Relaxed surfaces of CsSn9Se18 (P-3m1)

Miller indices refer to the conventional cell with roughly a = 11.5 Å, c = 8.4 Å. A slab's termination, or an adsorbate's site, needn't be the most stable one. Unless it was free, the lattice is the bulk crystal's, which may come from another functional.

A (01-11) slab (2 Cs, 36 Se and 18 Sn atoms), relaxed in r2SCAN+rVV10 with the first 19 atoms held:
56
Lattice="11.5025 0 0 -5.7512 13.2665 0 0 0 28.2773" pbc="T T F"
Cs 0 8.68 11.944
Se -3.829 12.193 12.59
Se 0 12.219 12.585
Se 3.829 12.193 12.59
Sn 0 0.804 13.044
Sn 3.817 0.822 13.021
Sn 7.685 0.822 13.021
Se 1.914 2.683 13.508
Se 5.751 2.667 13.496
Se 9.589 2.683 13.508
Se -1.934 9.703 14.798
Se 1.934 9.703 14.798
Se 5.751 9.686 14.769
Sn -3.868 11.573 15.233
Sn 0 11.573 15.233
Sn 3.868 11.573 15.233
Se 0 0.194 15.698
Se 3.817 0.177 15.669
Se 7.685 0.177 15.669
Se 1.945 4.086 8.277
Se 5.751 4.102 8.289
Se 9.557 4.086 8.277
Se 5.751 7.731 8.737
Se -1.885 7.712 8.777
Se 1.885 7.712 8.777
Sn 0 5.905 8.929
Sn 3.843 5.985 8.994
Sn 7.659 5.985 8.994
Se 0 1.485 10.379
Se 3.852 1.482 10.374
Se 7.651 1.482 10.374
Sn 1.934 3.301 10.875
Sn 5.751 3.344 10.86
Sn 9.569 3.301 10.875
Se 0 5.168 11.456
Se 3.827 5.206 11.493
Se 7.675 5.206 11.493
Se 0 7.196 16.905
Cs 5.751 3.228 17.023
Se 3.856 7.155 16.966
Se 7.646 7.155 16.966
Sn 5.751 9.091 17.419
Sn -1.91 9.093 17.455
Sn 1.91 9.093 17.455
Se -3.832 10.936 17.881
Se 3.832 10.936 17.881
Se 0 10.951 17.894
Sn 0 6.496 19.437
Sn 3.821 6.623 19.543
Sn 7.682 6.623 19.543
Se -1.955 4.803 19.738
Se 1.955 4.803 19.738
Se 5.751 4.942 20.137
Se -1.88 8.45 20.09
Se 1.88 8.45 20.09
Se 5.751 8.542 20.055

A (0001) slab (4 Cs, 72 Se and 36 Sn atoms), relaxed in r2SCAN+rVV10:
112
Lattice="11.5025 0 0 0 19.9229 0 0 0 33.9036" pbc="T T F"
Cs 0 19.916 8.261
Se 1.935 1.109 11.01
Se 5.751 1.099 10.992
Se 9.568 1.109 11.01
Se 0 4.419 10.995
Se 3.84 4.412 10.971
Se 7.662 4.412 10.971
Se 1.915 7.744 10.974
Se 5.751 7.734 10.955
Se 9.588 7.744 10.974
Se 0 11.085 10.956
Se 3.826 11.073 10.957
Se 7.677 11.073 10.957
Se 1.908 14.388 10.977
Se 5.751 14.389 10.991
Se 9.594 14.388 10.977
Se 0 17.685 11.012
Se 3.832 17.705 11.012
Se 7.671 17.705 11.012
Sn 3.836 6.629 12.534
Sn 7.667 6.629 12.534
Sn 1.9 9.97 12.529
Sn 5.751 9.958 12.494
Sn 9.602 9.97 12.529
Sn 3.82 13.277 12.543
Sn 7.682 13.277 12.543
Sn 5.751 3.322 12.574
Sn 1.935 3.361 12.574
Sn 9.568 3.361 12.574
Sn 0 6.659 12.568
Sn 0 13.273 12.567
Sn 1.941 16.558 12.585
Sn 5.751 16.577 12.596
Sn 9.562 16.558 12.585
Sn 0 19.919 12.583
Sn 3.871 19.912 12.59
Sn 7.632 19.912 12.59
Se 0 2.237 14.131
Se 3.824 2.209 14.148
Se 7.678 2.209 14.148
Se 5.751 5.545 14.132
Se 1.924 5.552 14.146
Se 9.579 5.552 14.146
Se 0 8.872 14.13
Se 3.827 8.852 14.095
Se 7.675 8.852 14.095
Se 1.923 12.164 14.133
Se 5.751 12.17 14.105
Se 9.579 12.164 14.133
Se 0 15.495 14.15
Se 1.931 18.799 14.142
Se 9.571 18.799 14.142
Se 3.836 15.467 14.165
Se 7.667 15.467 14.165
Se 5.751 18.797 14.182
Cs 5.751 9.94 16.929
Cs 0 0.021 16.974
Se 0 11.087 19.722
Se 1.916 14.417 19.738
Se 9.587 14.417 19.738
Se 1.924 1.11 19.808
Se 5.751 1.089 19.774
Se 9.578 1.11 19.808
Se 0 4.417 19.772
Se 3.827 4.41 19.758
Se 7.675 4.41 19.758
Se 5.751 7.725 19.773
Se 1.927 7.752 19.756
Se 9.575 7.752 19.756
Se 3.82 11.086 19.762
Se 7.682 11.086 19.762
Se 5.751 14.389 19.754
Se 0 17.714 19.799
Se 3.828 17.721 19.77
Se 7.674 17.721 19.77
Sn 5.751 3.302 21.335
Sn 0 6.64 21.33
Sn 3.817 6.6 21.329
Sn 7.686 6.6 21.329
Sn 1.881 9.972 21.313
Sn 5.751 9.966 21.32
Sn 9.622 9.972 21.313
Sn 0 13.308 21.308
Sn 3.811 13.326 21.319
Sn 7.692 13.326 21.319
Sn 5.751 16.612 21.336
Sn 0 0.004 21.41
Sn 1.915 3.333 21.37
Sn 9.587 3.333 21.37
Sn 1.931 16.608 21.36
Sn 9.571 16.608 21.36
Sn 3.851 19.914 21.375
Sn 7.652 19.914 21.375
Se 0 2.227 22.949
Se 3.836 2.217 22.929
Se 7.666 2.217 22.929
Se 1.911 5.549 22.933
Se 5.751 5.542 22.909
Se 9.591 5.549 22.933
Se 0 8.862 22.912
Se 3.817 8.853 22.894
Se 7.686 8.853 22.894
Se 1.92 12.179 22.892
Se 5.751 12.199 22.891
Se 9.583 12.179 22.892
Se 0 15.496 22.913
Se 3.843 15.496 22.927
Se 7.659 15.496 22.927
Se 1.925 18.811 22.947
Se 5.751 18.799 22.947
Se 9.577 18.811 22.947
Cs 5.751 9.968 25.643

A (10-10) slab (2 Cs, 36 Se and 18 Sn atoms), relaxed in r2SCAN+rVV10:
56
Lattice="8.7618 0 0 0 11.5025 0 0 0 35.1923" pbc="T T F"
Se 7.803 1.904 7.82
Se 7.815 5.751 7.838
Se 7.803 9.599 7.82
Sn 8.697 0 9.341
Sn 8.702 3.81 9.318
Sn 8.702 7.692 9.318
Se 1.639 1.926 10.407
Se 1.629 5.751 10.389
Se 1.639 9.577 10.407
Se 7.206 0 11.509
Se 7.235 3.814 11.5
Se 7.235 7.689 11.5
Sn 0.087 1.882 12.623
Sn 0.084 5.751 12.62
Cs 4.421 5.751 12.629
Sn 0.087 9.62 12.623
Se 1.661 0 13.728
Se 1.62 3.817 13.738
Se 1.62 7.686 13.738
Se 7.231 1.922 14.79
Se 7.245 5.751 14.815
Se 7.231 9.581 14.79
Sn 0.035 0 15.943
Sn 0.027 3.817 15.974
Sn 0.027 7.685 15.974
Se 1.614 1.915 17.065
Se 1.593 5.751 17.062
Se 1.614 9.588 17.065
Se 7.169 0 18.13
Se 7.148 3.836 18.128
Se 7.148 7.666 18.128
Sn 8.735 1.934 19.219
Sn 8.727 5.751 19.249
Sn 8.735 9.568 19.219
Se 1.517 0 20.378
Se 1.531 3.829 20.402
Se 1.531 7.673 20.402
Se 7.142 1.935 21.454
Se 7.101 5.751 21.465
Se 7.142 9.568 21.454
Cs 4.341 0 22.563
Sn 8.677 0 22.572
Sn 8.674 3.869 22.57
Sn 8.674 7.633 22.57
Se 1.527 1.937 23.693
Se 1.556 5.751 23.684
Se 1.527 9.565 23.693
Se 7.133 0 24.803
Se 7.122 3.826 24.786
Se 7.122 7.677 24.786
Sn 0.06 1.941 25.875
Sn 0.065 5.751 25.851
Sn 0.06 9.561 25.875
Se 0.947 0 27.354
Se 0.959 3.848 27.372
Se 0.959 7.655 27.372

A (12-31) slab (4 Cs, 72 Se and 36 Sn atoms), relaxed in r2SCAN+rVV10 with the first 44 atoms held:
112
Lattice="14.4595 0 0 -6.0435 20.0714 0 0 0 30.0188" pbc="T T F"
Se 0.212 4.162 12.584
Se 7.86 10.823 12.587
Se 1.017 17.538 12.614
Sn 7.652 0.117 12.843
Sn 0.804 6.813 12.813
Sn 8.419 13.476 12.831
Se 8.184 2.76 13.075
Se 1.352 9.449 13.081
Se 8.99 16.129 13.07
Cs 1.92 1.107 13.41
Se 3.267 6.157 13.75
Se -3.554 12.836 13.738
Se 4.073 19.526 13.744
Sn 10.648 2.098 13.976
Sn 3.838 8.81 13.988
Sn -3.007 15.473 14.007
Se 11.24 4.748 14.205
Se 4.397 11.463 14.232
Se -2.415 18.123 14.236
Se 13.133 1.482 14.91
Se 6.324 8.179 14.906
Se -0.514 14.871 14.897
Sn -0.734 4.133 15.139
Sn 6.877 10.829 15.108
Sn 0.07 17.508 15.17
Se 6.667 0.087 15.373
Se -0.142 6.783 15.368
Se 7.462 13.466 15.381
Se 9.363 10.213 16.043
Se 2.551 16.874 16.046
Se 1.751 3.517 16.074
Sn 2.343 6.168 16.303
Sn 9.955 12.864 16.272
Sn 3.11 19.527 16.29
Se 9.725 2.109 16.529
Se 2.874 8.811 16.534
Se -3.957 15.5 16.54
Cs 11.071 7.158 16.869
Se 4.808 5.505 17.203
Se -2.043 12.208 17.209
Se 5.596 18.887 17.197
Sn 5.339 8.149 17.435
Sn -1.472 14.861 17.447
Sn 12.187 1.453 17.466
Se 4.031 1.324 8.043
Sn 10.937 5.493 8.014
Se 11.711 8.005 8.036
Se 4.903 14.641 8.021
Sn -2.709 18.861 7.984
Sn 4.085 12.11 8.054
Se 7.21 3.175 8.956
Se 0.396 9.859 8.971
Se -1.123 4.84 9.14
Se 6.499 11.47 9.149
Se 7.915 16.544 9.061
Se -0.3 18.249 9.12
Sn 6.1 0.862 9.455
Sn -0.707 7.535 9.481
Sn 6.952 14.125 9.481
Se 8.625 0.15 10.321
Se 1.796 6.783 10.323
Se 9.446 13.464 10.314
Sn 9.108 2.855 10.642
Se 9.801 5.438 10.602
Sn 2.275 9.471 10.65
Se 2.996 12.085 10.621
Sn -4.554 16.149 10.646
Se -3.852 18.765 10.559
Cs 4.286 17.093 10.699
Se 11.613 2.167 11.355
Se 4.783 8.809 11.373
Se -2.043 15.516 11.367
Sn 12.211 4.821 11.596
Sn 5.387 11.432 11.648
Sn -1.431 18.151 11.615
Se 5.187 0.813 11.921
Se -1.673 7.496 11.946
Se 5.952 14.146 11.927
Se 5.949 10.815 17.634
Se 12.817 4.091 17.685
Se -0.852 17.492 17.705
Se 0.224 0.752 18.412
Se 1.036 14.123 18.426
Se 7.772 7.53 18.608
Sn 0.845 3.423 18.742
Sn 8.408 10.254 18.725
Sn 1.636 16.83 18.698
Se 9 12.889 18.826
Se 1.369 6.123 18.87
Se 2.19 19.491 18.877
Sn 3.787 5.254 19.59
Sn -2.99 11.993 19.612
Se 3.981 16.155 19.647
Sn 4.649 18.648 19.598
Se 3.189 2.78 19.677
Se 10.694 9.541 19.803
Se 4.188 8.254 19.946
Se 11.179 1.343 20.053
Cs 3.902 12.384 20.142
Se -2.509 14.71 20.094
Sn 13.483 0.425 20.706
Sn -0.202 13.803 20.697
Sn 6.403 7.392 20.826
Se -0.814 11.394 21.044
Se -0.417 3.778 21.074
Se 7.219 10.781 21.109
Se 0.439 17.117 21.091
Se 6.725 18.12 21.122
Se 5.712 5.02 21.326
Se 0.275 1.931 22.303
Se 1.117 15.243 22.3
Se 7.607 8.912 22.444

A (02-21) slab (3 Cs, 54 Se and 27 Sn atoms), relaxed in r2SCAN+rVV10 with the first 28 atoms held:
84
Lattice="11.5025 0 0 -5.7512 20.1571 0 0 0 28.8346" pbc="T T F"
Cs 0 11.426 12.52
Se 0 7.871 13.069
Se 3.829 7.894 13.055
Se 7.673 7.894 13.055
Sn 5.751 5.972 13.239
Sn 1.934 5.962 13.267
Sn 9.568 5.962 13.267
Se 3.837 4.043 13.414
Se 7.665 4.043 13.414
Se 0 4.063 13.421
Se -1.934 17.144 14.486
Se 1.934 17.144 14.486
Se 5.751 17.17 14.508
Sn -3.868 15.234 14.685
Sn 0 15.234 14.685
Sn 3.868 15.234 14.685
Se -1.934 13.324 14.884
Se 1.934 13.324 14.884
Se 5.751 13.299 14.862
Se 5.751 6.249 15.949
Se 1.914 6.268 15.956
Se 9.589 6.268 15.956
Sn 0 4.34 16.131
Sn 3.817 4.35 16.103
Sn 7.685 4.35 16.103
Se 1.922 2.418 16.315
Se 5.751 2.44 16.301
Se 9.581 2.418 16.315
Se 5.751 19.873 7.857
Se -1.955 20.135 8.195
Se 1.955 20.135 8.195
Sn -3.823 18.478 8.971
Sn 3.823 18.478 8.971
Sn 0 18.635 9.04
Se 5.751 16.497 9.133
Se -1.882 16.575 9.074
Se 1.882 16.575 9.074
Se 5.751 9.215 9.567
Se -1.893 9.222 9.671
Se 1.893 9.222 9.671
Cs 0 2.201 10.403
Sn 0 7.603 10.444
Sn 3.859 7.665 10.442
Sn 7.644 7.665 10.442
Se 1.915 5.636 10.542
Se 9.588 5.636 10.542
Se 5.751 5.651 10.546
Se -3.87 18.843 11.587
Se 3.87 18.843 11.587
Se 0 18.822 11.663
Sn -1.927 16.871 11.775
Sn 1.927 16.871 11.775
Sn 5.751 16.853 11.802
Se 0 14.979 11.946
Se -3.829 14.964 11.972
Se 3.829 14.964 11.972
Cs 0 19.057 17.301
Se 0 15.436 17.415
Se -3.827 15.461 17.408
Se 3.827 15.461 17.408
Se 0 11.595 17.606
Se 3.836 11.574 17.608
Se 7.667 11.574 17.608
Sn -1.94 13.534 17.59
Sn 1.94 13.534 17.59
Sn 5.751 13.546 17.565
Se 0 4.694 18.809
Se 3.817 4.685 18.823
Se 7.686 4.685 18.823
Sn 1.908 2.699 18.927
Sn 9.594 2.699 18.927
Sn 5.751 2.752 18.929
Se 3.86 1.137 19.738
Se 7.643 1.137 19.738
Se 0 1.183 19.835
Sn 0 11.673 20.236
Sn 3.839 11.67 20.234
Sn 7.663 11.67 20.234
Se -1.917 13.687 20.263
Se 1.917 13.687 20.263
Se 5.751 13.682 20.252
Se -1.917 10.122 21.034
Se 1.917 10.122 21.034
Se 5.751 10.116 21.041

A (03-32) slab (4 Cs, 72 Se and 36 Sn atoms), relaxed in r2SCAN+rVV10 with the first 56 atoms held:
112
Lattice="11.5025 0 0 0 32.9825 0 0 0 24.4847" pbc="T T F"
Se 3.837 3.038 10.836
Se 7.665 3.038 10.836
Se 0 3.057 10.846
Se 0 14.07 10.842
Se 0 25.023 10.841
Sn 1.934 4.959 10.943
Sn 5.751 4.973 10.916
Sn 9.568 4.959 10.943
Cs 0 10.474 10.919
Se 3.829 14.046 10.852
Se 7.673 14.046 10.852
Sn 1.934 15.989 10.896
Sn 5.751 15.975 10.922
Sn 9.568 15.989 10.896
Se 3.817 25.046 10.866
Se 7.685 25.046 10.866
Sn 1.883 26.965 10.919
Sn 5.751 26.965 10.919
Sn 9.62 26.965 10.919
Se 0 6.879 10.996
Se 3.829 6.902 10.986
Se 7.673 6.902 10.986
Se 0 17.892 10.993
Se 3.837 17.91 11.002
Se 7.665 17.91 11.002
Se 0 28.908 10.998
Se 3.817 28.885 10.973
Se 7.685 28.885 10.973
Se 1.922 1.046 13.498
Se 9.581 1.046 13.498
Se 5.751 1.07 13.488
Sn 3.817 2.989 13.542
Sn 7.685 2.989 13.542
Se 1.934 12.046 13.512
Se 5.751 12.023 13.487
Se 9.568 12.046 13.512
Se 1.914 23.021 13.483
Se 5.751 23.039 13.492
Se 9.589 23.021 13.483
Sn 0 2.976 13.569
Se 1.914 4.91 13.648
Se 5.751 4.892 13.639
Se 9.589 4.91 13.648
Sn 0 13.965 13.566
Sn 3.868 13.965 13.566
Sn 7.634 13.965 13.566
Se 1.934 15.885 13.619
Se 5.751 15.908 13.644
Se 9.568 15.885 13.619
Sn 3.817 24.942 13.589
Sn 7.685 24.942 13.589
Sn 0 24.955 13.562
Se 1.922 26.885 13.633
Se 5.751 26.861 13.643
Se 9.581 26.885 13.633
Cs 5.751 30.457 13.566
Se 5.751 8.596 7.645
Se 5.751 19.601 7.633
Se 1.936 19.657 7.719
Se 9.567 19.657 7.719
Se 1.917 30.643 7.705
Se 5.751 30.576 7.662
Se 9.585 30.643 7.705
Se 1.897 8.689 7.846
Se 9.606 8.689 7.846
Se 1.925 5.03 8.19
Se 5.751 4.993 8.224
Se 9.578 5.03 8.19
Se 1.907 16.011 8.191
Se 5.751 16.015 8.207
Se 9.595 16.011 8.191
Se 1.913 26.998 8.205
Se 5.751 26.958 8.213
Se 9.589 26.998 8.205
Sn 3.811 28.984 8.328
Sn 7.692 28.984 8.328
Sn 0 6.977 8.367
Sn 3.836 6.993 8.369
Sn 7.666 6.993 8.369
Sn 0 18.024 8.358
Sn 3.819 17.981 8.368
Sn 7.683 17.981 8.368
Cs 5.751 23.105 8.438
Sn 0 29.019 8.359
Cs 0 17.826 16.046
Sn 1.915 0.955 16.116
Sn 5.751 0.972 16.117
Sn 9.588 0.955 16.116
Sn 5.751 11.911 16.126
Sn 1.932 22.95 16.117
Sn 5.751 22.907 16.126
Sn 9.571 22.95 16.117
Sn 1.94 11.947 16.157
Sn 9.562 11.947 16.157
Se 3.827 2.919 16.295
Se 7.676 2.919 16.295
Se 0 2.955 16.261
Se 3.838 13.933 16.279
Se 7.665 13.933 16.279
Se 0 13.972 16.271
Se 0 24.916 16.278
Se 3.844 24.919 16.293
Se 7.658 24.919 16.293
Se 3.854 32.242 16.638
Se 7.648 32.242 16.638
Se 3.834 10.288 16.78
Se 7.668 10.288 16.78
Se 0 10.355 16.822
Se 3.815 21.274 16.766
Se 7.687 21.274 16.766
Se 0 32.334 16.84
Se 0 21.33 16.851

A (03-31) slab (4 Cs, 72 Se and 36 Sn atoms), relaxed in r2SCAN+rVV10 with the first 29 atoms held:
112
Lattice="11.5025 0 0 -5.7512 28.1097 0 0 0 29.7624" pbc="T T F"
Cs 5.751 0.566 13.319
Se 0 6.548 14.398
Se 3.817 6.52 14.381
Se 7.685 6.52 14.381
Se -1.914 15.916 14.404
Se 1.914 15.916 14.404
Se 5.751 15.896 14.4
Se 0 25.249 14.409
Se -3.829 25.269 14.392
Se 3.829 25.269 14.392
Sn 3.817 14.043 14.844
Sn 7.685 14.043 14.844
Sn 1.883 4.663 14.872
Sn 5.751 4.663 14.872
Sn 9.62 4.663 14.872
Sn 0 14.038 14.874
Sn -1.934 23.392 14.899
Sn 1.934 23.392 14.899
Sn 5.751 23.398 14.87
Se 0 2.778 15.345
Se 5.751 12.187 15.335
Se -3.837 21.52 15.34
Se 0 21.54 15.344
Se 3.837 21.52 15.34
Se 3.817 2.807 15.362
Se 7.685 2.807 15.362
Se -1.922 12.167 15.351
Se 1.922 12.167 15.351
Cs 5.751 8.76 16.424
Se -3.835 27.157 7.662
Se 0 27.166 7.689
Se 3.835 27.157 7.662
Sn -1.924 25.778 8.745
Sn 1.924 25.778 8.745
Sn 5.751 25.8 8.773
Se 0 23.818 9.15
Se -3.837 23.829 9.168
Se 3.837 23.829 9.168
Se 0 16.414 10.57
Se 1.902 7.283 10.725
Se 5.751 7.275 10.741
Se 9.6 7.283 10.725
Se 3.802 16.667 10.8
Se 7.701 16.667 10.8
Se -1.933 26.406 11.304
Se 1.933 26.406 11.304
Se 5.751 26.445 11.327
Sn 0 5.9 11.83
Sn 3.811 5.912 11.804
Sn 7.692 5.912 11.804
Sn -1.934 15.174 11.845
Sn 1.934 15.174 11.845
Sn 5.751 15.288 11.842
Sn -3.868 24.515 11.777
Sn 0 24.495 11.763
Sn 3.868 24.515 11.777
Se 3.859 13.281 12.242
Se 7.643 13.281 12.242
Se 1.928 3.922 12.289
Se 5.751 3.948 12.269
Se 9.574 3.922 12.289
Se 0 13.245 12.312
Se -1.922 22.669 12.26
Se 1.922 22.669 12.26
Se 5.751 22.653 12.251
Cs 0 19.365 12.513
Se 1.928 5.403 17.455
Se 5.751 5.378 17.475
Se 9.574 5.403 17.455
Se 0 14.777 17.494
Se 3.82 14.763 17.49
Se 7.682 14.763 17.49
Se -1.903 24.081 17.527
Se 1.903 24.081 17.527
Se 5.751 24.072 17.523
Sn 0 3.425 17.914
Sn 3.811 3.413 17.94
Sn 7.691 3.413 17.94
Sn -1.89 12.906 17.974
Sn 1.89 12.906 17.974
Sn 5.751 12.908 17.976
Sn -3.819 22.236 17.955
Sn 0 22.215 17.988
Sn 3.819 22.236 17.955
Se -1.924 20.28 18.348
Se 1.924 20.28 18.348
Se 0 10.973 18.402
Se 3.81 10.991 18.432
Se 7.692 10.991 18.432
Se 5.751 20.317 18.374
Se 1.902 2.043 19.018
Se 9.6 2.043 19.018
Se 5.751 2.05 19.003
Cs 5.751 17.013 19.85
Se 5.751 13.525 20.624
Se -1.929 13.552 20.598
Se 1.929 13.552 20.598
Se -3.804 22.842 20.603
Se 0 22.817 20.608
Se 3.804 22.842 20.603
Sn -1.906 20.835 20.909
Sn 1.906 20.835 20.909
Sn 5.751 20.948 20.932
Sn 0 11.577 20.965
Sn 3.81 11.564 20.996
Sn 7.692 11.564 20.996
Se 5.751 10.188 22.042
Se 0 19.422 21.973
Se -3.865 19.457 21.972
Se 3.865 19.457 21.972
Se -1.901 10.19 22.069
Se 1.901 10.19 22.069

A (01-12) slab (3 Cs, 54 Se and 27 Sn atoms), relaxed in r2SCAN+rVV10 with the first 33 atoms held:
84
Lattice="11.5025 0 0 0 21.7645 0 0 0 29.4238" pbc="T T F"
Se 0 20.61 12.539
Se 3.837 20.599 12.522
Se 7.665 20.599 12.522
Se 1.934 5.178 13.181
Se 5.751 5.186 13.213
Se 9.568 5.178 13.181
Sn 1.934 0.461 13.549
Sn 5.751 0.486 13.532
Sn 9.568 0.461 13.549
Se 1.922 17.563 13.879
Se 5.751 17.589 13.881
Se 9.581 17.563 13.879
Se 0 2.112 14.529
Se 3.829 2.137 14.532
Se 7.673 2.137 14.532
Sn 0 19.215 14.879
Sn 3.817 19.24 14.862
Sn 7.685 19.24 14.862
Se 0 14.514 15.197
Se 3.817 14.522 15.23
Se 7.685 14.522 15.23
Se 1.914 20.866 15.889
Se 5.751 20.855 15.872
Se 9.589 20.866 15.889
Cs 0 5.291 16.21
Sn 1.883 16.173 16.21
Sn 5.751 16.173 16.21
Sn 9.62 16.173 16.21
Se 1.914 11.48 16.532
Se 5.751 11.491 16.549
Se 9.589 11.48 16.532
Se 3.817 17.824 17.191
Se 7.685 17.824 17.191
Cs 0 1.865 8.234
Se 1.9 8.083 8.611
Se 5.751 8.052 8.623
Se 9.603 8.083 8.611
Sn 0 9.706 9.841
Sn 3.818 9.656 9.788
Sn 7.684 9.656 9.788
Se 0 5.017 9.857
Se 3.83 4.989 9.867
Se 7.673 4.989 9.867
Se 5.751 11.43 9.9
Se 1.939 11.436 10.094
Se 9.564 11.436 10.094
Sn 1.939 6.62 10.889
Sn 5.751 6.594 10.906
Sn 9.564 6.62 10.889
Se 1.936 1.875 11.185
Se 5.751 1.875 11.166
Se 9.566 1.875 11.185
Se 0 8.215 12.006
Se 3.844 8.25 12.001
Se 7.658 8.25 12.001
Sn 0 3.521 12.195
Sn 3.869 3.523 12.196
Sn 7.634 3.523 12.196
Cs 5.751 14.16 12.203
Se 0 17.823 17.219
Sn 0 13.128 17.54
Sn 3.83 13.129 17.569
Sn 7.672 13.129 17.569
Se 0 8.501 17.736
Se 3.826 8.476 17.687
Se 7.676 8.476 17.687
Se 1.912 14.766 18.546
Se 5.751 14.771 18.548
Se 9.591 14.766 18.546
Sn 1.937 10.107 18.847
Sn 5.751 10.081 18.836
Sn 9.565 10.107 18.847
Se 1.888 5.276 19.525
Se 9.615 5.276 19.525
Se 5.751 5.248 19.576
Sn 3.843 6.992 19.837
Sn 7.659 6.992 19.837
Sn 0 7.04 19.921
Se 0 11.677 19.875
Se 3.845 11.686 19.885
Se 7.658 11.686 19.885
Se 1.945 8.572 21.093
Se 5.751 8.579 21.063
Se 9.557 8.572 21.093

A (21-30) slab (5 Cs, 90 Se and 45 Sn atoms), relaxed in r2SCAN+rVV10:
140
Lattice="8.7618 0 0 0 30.4327 0 0 0 34.8169" pbc="T T F"
Se 7.969 0.744 7.847
Se 8.386 10.907 7.83
Se 7.519 21.173 7.88
Se 0.759 16.905 8.463
Se 1.507 6.681 8.662
Se 1.145 26.937 8.744
Sn 8.478 19.103 8.973
Sn 0.058 29.138 9.084
Se 7.388 4.287 9.247
Sn 0.613 8.971 9.173
Se 6.604 14.402 9.54
Se 6.897 24.614 9.49
Sn 8.278 12.533 9.842
Sn 8.564 2.13 10.012
Sn 8.248 22.507 10.025
Se 1.388 20.468 10.396
Se 1.507 13.983 10.482
Se 1.606 0.11 10.592
Se 7.477 8.1 10.727
Se 2.194 10.158 10.741
Cs 4.465 5.997 10.765
Sn 8.455 15.963 10.756
Se 6.889 18.237 10.839
Se 7.001 28.388 10.786
Sn 0.088 5.779 10.886
Sn 8.514 26.088 10.932
Se 1.568 3.588 11.448
Se 1.352 23.948 11.361
Se 7.394 11.32 11.933
Se 7.068 1.43 12.03
Se 6.966 21.661 12.142
Se 1.496 17.387 12.542
Sn 8.684 19.546 12.486
Sn 0.466 9.415 12.604
Sn 8.66 29.702 12.573
Se 1.407 27.498 12.72
Se 1.686 7.057 12.837
Cs 4.328 13.209 12.781
Se 7.242 5.115 13.108
Se 7.314 15.268 13.131
Se 7.078 25.385 13.245
Sn 0.345 13.092 13.55
Sn 8.664 23.227 13.601
Sn 8.682 2.915 13.694
Se 1.52 21.081 14.036
Se 1.466 0.74 14.173
Se 1.97 10.655 14.337
Se 7.381 8.732 14.443
Se 7.209 18.772 14.566
Se 7.04 28.978 14.574
Sn 0.162 16.634 14.784
Sn 0.016 6.476 14.904
Sn 8.67 26.823 14.853
Se 1.519 24.662 15.243
Se 1.493 4.281 15.386
Se 1.885 14.678 15.445
Se 7.452 12.358 15.646
Se 7.042 2.192 15.71
Se 7.187 22.428 15.763
Sn 0.164 10.153 16.216
Sn 0.032 20.258 16.159
Sn 8.608 0.029 16.255
Se 1.692 18.169 16.473
Se 1.478 28.278 16.521
Se 1.574 7.864 16.666
Se 7.064 5.795 16.879
Se 7.362 15.914 16.913
Se 7.172 26.082 17.003
Sn 0.205 13.785 17.352
Sn 0 23.911 17.408
Cs 4.381 23.911 17.408
Sn 8.557 3.605 17.465
Se 1.59 21.741 17.814
Se 1.4 1.476 17.904
Se 1.698 11.595 17.937
Se 7.187 9.526 18.151
Se 7.284 19.545 18.296
Se 7.07 29.654 18.344
Sn 8.597 7.237 18.601
Sn 0.154 17.361 18.562
Sn 8.73 27.565 18.658
Se 1.72 15.198 19.107
Se 1.575 25.395 19.054
Se 1.31 5.033 19.171
Se 6.877 2.712 19.372
Se 7.269 13.11 19.431
Se 7.243 23.16 19.574
Sn 8.745 10.914 19.913
Sn 8.6 0.756 20.033
Sn 0.092 21 19.964
Se 1.722 18.845 20.242
Se 1.553 29.051 20.251
Se 1.38 8.658 20.374
Se 6.791 6.736 20.48
Se 7.296 16.65 20.644
Se 7.242 26.742 20.781
Sn 0.08 14.475 21.123
Sn 0.098 24.595 21.216
Sn 8.417 4.298 21.266
Se 1.684 22.438 21.571
Se 1.448 2.122 21.686
Se 1.519 12.275 21.709
Cs 4.434 4.181 22.036
Se 7.076 10.334 21.98
Se 7.355 20.325 22.097
Sn 8.296 7.975 22.213
Sn 0.102 18.121 22.244
Se 7.266 0.004 22.275
Sn 0.078 28.277 22.331
Se 1.796 26.162 22.675
Se 1.694 15.96 22.787
Se 1.368 6.07 22.884
Se 7.194 13.802 23.369
Se 7.41 23.875 23.456
Sn 8.674 11.611 23.931
Sn 0.248 21.735 23.885
Se 1.761 19.435 24.031
Se 1.873 29.586 23.978
Sn 0.307 1.427 24.061
Se 6.568 7.233 24.076
Se 1.285 9.29 24.09
Cs 4.297 11.393 24.052
Se 7.156 17.28 24.225
Se 7.255 3.407 24.335
Se 7.374 27.355 24.421
Sn 0.197 15.26 24.804
Sn 0.513 25.315 24.792
Sn 0.484 4.857 24.975
Se 2.158 2.988 25.277
Se 1.865 23.209 25.327
Sn 8.148 8.42 25.644
Se 1.374 13.103 25.57
Sn 8.704 18.685 25.733
Sn 0.284 28.719 25.843
Se 7.617 20.886 26.073
Se 7.255 10.709 26.155
Se 8.003 0.485 26.354
Se 1.243 26.65 26.937
Se 0.375 6.483 26.987
Se 0.793 16.646 26.97
